Relaxed structures from a DFT study of the aqueous cleavage of the Sn-O bond of Sn(OH)3-OSi(OH)3 (a cluster model of a silicate of Sn) by HF; 3 further explicit waters

They can include metastable forms and fragments. Learned potentials proposed many of the starting structures.

The reactants' complex (1 F, 13 H, 10 O, 1 Si and 1 Sn atoms, singlet), relaxed in B3LYP-D4 in a continuum of water:
26
pbc="F F F"
O 0.734 3.164 -1.675
Si 0.213 1.614 -1.541
O 1.157 0.794 -2.58
O -1.397 1.521 -1.95
O 0.275 1.048 -0.038
Sn -0.718 -0.171 1.208
O -0.477 -1.696 -0.321
O 1.21 -0.721 2.015
O -1.673 -1.657 2.17
F 1.509 -1.622 -1.749
O -2.573 0.349 0.1
O 3.044 -1.146 0.287
O -0.998 1.326 2.524
H 0.223 3.856 -1.229
H 1.33 -0.161 -2.341
H -1.698 1.756 -2.84
H -0.633 -2.602 -0.01
H 1.968 -0.888 1.332
H -2.078 -1.331 2.99
H 2.532 -1.325 -0.551
H -2.343 0.779 -0.773
H -3.152 -0.407 -0.097
H 0.375 -1.701 -0.923
H 3.55 -0.336 0.116
H -1.568 1.045 3.258
H 1.188 -1.485 2.616

The products' complex (1 F, 13 H, 10 O, 1 Si and 1 Sn atoms, singlet), relaxed in B3LYP-D4 in a continuum of water:
26
pbc="F F F"
O -4.068 1.727 0.664
Si -2.561 1.184 0.358
O -2.171 1.672 -1.181
O -2.527 -0.443 0.458
O -1.474 1.899 1.328
Sn 1.537 -0.083 -0.53
O 0.421 1.33 -1.821
O 2.626 -1.582 0.673
O 3.16 1.099 -0.647
F 2.072 -1.074 -2.202
O 0.907 0.786 1.198
O 0.641 -3.128 1.403
O -0.148 -1.24 -0.436
H -4.527 1.432 1.465
H -2.717 1.348 -1.915
H -1.657 -0.834 0.16
H 0.842 2.203 -1.898
H 1.986 -2.268 1.049
H 3.7 0.866 -1.419
H 0.113 -2.541 0.809
H 1.585 1.382 1.555
H -0.547 1.51 1.318
H -0.543 1.491 -1.614
H 0.31 -2.956 2.299
H -0.283 -1.711 -1.274
H 3.322 -2.07 0.2

An intermediate (1 F, 13 H, 10 O, 1 Si and 1 Sn atoms, singlet), relaxed in B3LYP-D4 in a continuum of water:
26
pbc="F F F"
O -2.843 -2.142 0.728
Si -1.399 -1.766 0.041
O -0.282 -2.526 0.996
O -1.375 -2.325 -1.498
O -1.037 -0.199 0.096
Sn -0.312 1.138 -1.238
O 0.659 2.647 -2.16
O 1.705 0.408 -0.681
O -0.397 -0.194 -2.785
F -2.149 1.859 -1.602
O -0.204 2.428 0.517
O 0.631 1.345 2.71
O 1.777 -0.884 1.612
H -3.649 -1.933 0.232
H -0.336 -3.483 1.136
H -0.985 -1.663 -2.134
H 0.445 2.653 -3.106
H 2.401 1.085 -0.716
H 0.32 3.235 0.381
H 2.596 -1.307 1.914
H 0.116 2.003 1.39
H 0.464 -0.285 -3.223
H 1.053 0.496 2.431
H -0.109 1.089 3.283
H 1.112 -1.605 1.478
H 1.798 -0.073 0.199

An intermediate (1 F, 13 H, 10 O, 1 Si and 1 Sn atoms, singlet), relaxed in B3LYP-D4 in a continuum of water:
26
pbc="F F F"
O 1.078 2.552 -0.833
Si -0.206 2.262 0.121
O -1.654 2.404 -0.583
O -0.046 3.323 1.351
O -0.102 0.672 0.65
Sn -1.265 -1.239 0.213
O -2.291 -2.889 -0.337
O 0.332 -2.18 1.043
O -2.51 -0.024 -0.838
F -2.182 -0.91 1.97
O -0.033 -1.239 -1.608
O 2.211 0.139 -1.448
O 2.235 -0.36 1.228
H 1.544 1.767 -1.209
H -2.111 1.522 -0.757
H -0.802 3.469 1.939
H -1.869 -3.689 0.013
H 0.075 -2.579 1.89
H -3.431 -0.161 -0.562
H 2.716 -0.248 2.061
H 0.839 -0.732 -1.586
H -0.513 -0.926 -2.394
H 2.937 -0.058 -2.059
H 2.53 -0.076 -0.541
H 0.81 0.402 0.985
H 1.707 -1.203 1.294
